Relaxed structures: Fm-3m Ag(110) on R-3m TlBiS2(10-14)

3 cells of Ag(110) on 1 of TlBiS2(10-14), with [001] along [1-210]; the film is strained by +1.0% and +0.4% in the plane and −0.3% along its normal. The learned potential PET-MAD placed the film on the substrate, for up to three pairs of terminations. DFT then relaxed up to 6 Å on each side of the interface, with the rest of the substrate held and the rest of the film rigid, and the same atoms of each slab alone.

The interface (24 Ag, 8 Bi, 16 S and 8 Tl atoms), relaxed in r2SCAN+rVV10:
56
Lattice="4.1005 0 0 0 8.7439 0 0 0 48" pbc="T T F"
Tl 2.053 3.996 7.338
S 4.098 6.498 7.55
S 4.097 1.662 7.722
Bi 2.046 8.302 7.66
S 2.055 8.417 10.254
Bi 0.005 1.71 10.396
Tl 0.007 6.008 10.521
S 2.057 3.604 10.575
S 0 1.541 13.365
Bi 2.05 3.501 13.51
Tl 2.05 7.873 13.51
S 0 5.462 13.655
S 2.05 3.464 16.35
Tl 0 1.052 16.495
Bi 0 5.424 16.495
S 2.05 7.385 16.641
S 0 5.387 19.336
Tl 2.05 2.975 19.481
Bi 2.05 7.347 19.481
S 0 0.564 19.626
S 2.05 7.31 22.321
Bi 0 0.526 22.466
Tl 0 4.898 22.466
S 2.05 2.487 22.611
S 4.096 0.502 25.298
Bi 2.046 2.469 25.388
Tl 2.046 6.829 25.471
S 4.095 4.397 25.594
S 2.04 2.417 28.236
Tl 4.088 0.104 28.483
Bi 4.089 4.375 28.509
S 2.04 6.305 28.605
Ag 2.034 2.075 30.747
Ag 2.034 7.876 30.764
Ag 2.034 5.001 30.856
Ag 4.084 0.609 32.073
Ag 4.084 3.528 32.085
Ag 4.084 6.442 32.161
Ag 2.034 2.065 33.543
Ag 2.034 4.979 33.608
Ag 2.034 7.899 33.563
Ag 4.084 0.616 34.984
Ag 4.084 3.509 34.998
Ag 4.084 6.446 35.016
Ag 2.033 2.067 36.425
Ag 2.033 4.982 36.425
Ag 2.033 7.896 36.425
Ag 4.082 0.613 37.839
Ag 4.082 3.527 37.839
Ag 4.082 6.442 37.839
Ag 2.031 2.067 39.338
Ag 2.031 4.981 39.338
Ag 2.031 7.896 39.338
Ag 4.079 0.609 40.643
Ag 4.079 3.523 40.643
Ag 4.079 6.438 40.643

The slab of R-3m TlBiS2(10-14) alone (8 Bi, 16 S and 8 Tl atoms), relaxed in r2SCAN+rVV10:
32
Lattice="4.1005 0 0 0 8.7439 0 0 0 34.56" pbc="T T F"
Tl 2.053 3.996 6.628
S 4.098 6.498 6.84
S 4.097 1.662 7.013
Bi 2.046 8.302 6.95
S 2.055 8.417 9.544
Bi 0.005 1.71 9.686
Tl 0.007 6.008 9.812
S 2.057 3.604 9.865
S 0 1.541 12.655
Bi 2.05 3.501 12.8
Tl 2.05 7.873 12.8
S 0 5.462 12.945
S 2.05 3.464 15.64
Tl 0 1.052 15.786
Bi 0 5.424 15.786
S 2.05 7.385 15.931
S 0 5.387 18.626
Tl 2.05 2.975 18.771
Bi 2.05 7.347 18.771
S 0 0.564 18.916
S 2.05 7.31 21.611
Bi 0 0.526 21.756
Tl 0 4.898 21.756
S 2.05 2.487 21.902
S 4.1 0.414 24.695
Tl 2.049 6.768 24.735
Bi 2.049 2.321 24.86
S 4.099 4.337 24.998
S 2.049 2.376 27.534
Bi 4.098 4.467 27.6
S 2.049 6.285 27.69
Tl 4.1 0.039 27.863

The strained slab of Fm-3m Ag(110) alone (24 Ag atoms), relaxed in r2SCAN+rVV10:
24
Lattice="4.1005 0 0 0 8.7439 0 0 0 23.04" pbc="T T F"
Ag 2.03 2.075 6.576
Ag 2.03 4.991 6.576
Ag 2.03 7.904 6.576
Ag 4.08 0.618 7.878
Ag 4.08 3.532 7.878
Ag 4.08 6.447 7.88
Ag 2.03 2.074 9.365
Ag 2.03 4.988 9.366
Ag 2.03 7.903 9.365
Ag 4.081 0.616 10.78
Ag 4.081 3.53 10.78
Ag 4.081 6.445 10.781
Ag 2.031 2.073 12.242
Ag 2.031 4.987 12.242
Ag 2.031 7.902 12.242
Ag 4.08 0.618 13.656
Ag 4.08 3.533 13.656
Ag 4.08 6.447 13.656
Ag 2.029 2.072 15.155
Ag 2.029 4.987 15.155
Ag 2.029 7.902 15.155
Ag 4.077 0.614 16.46
Ag 4.077 3.529 16.46
Ag 4.077 6.443 16.46
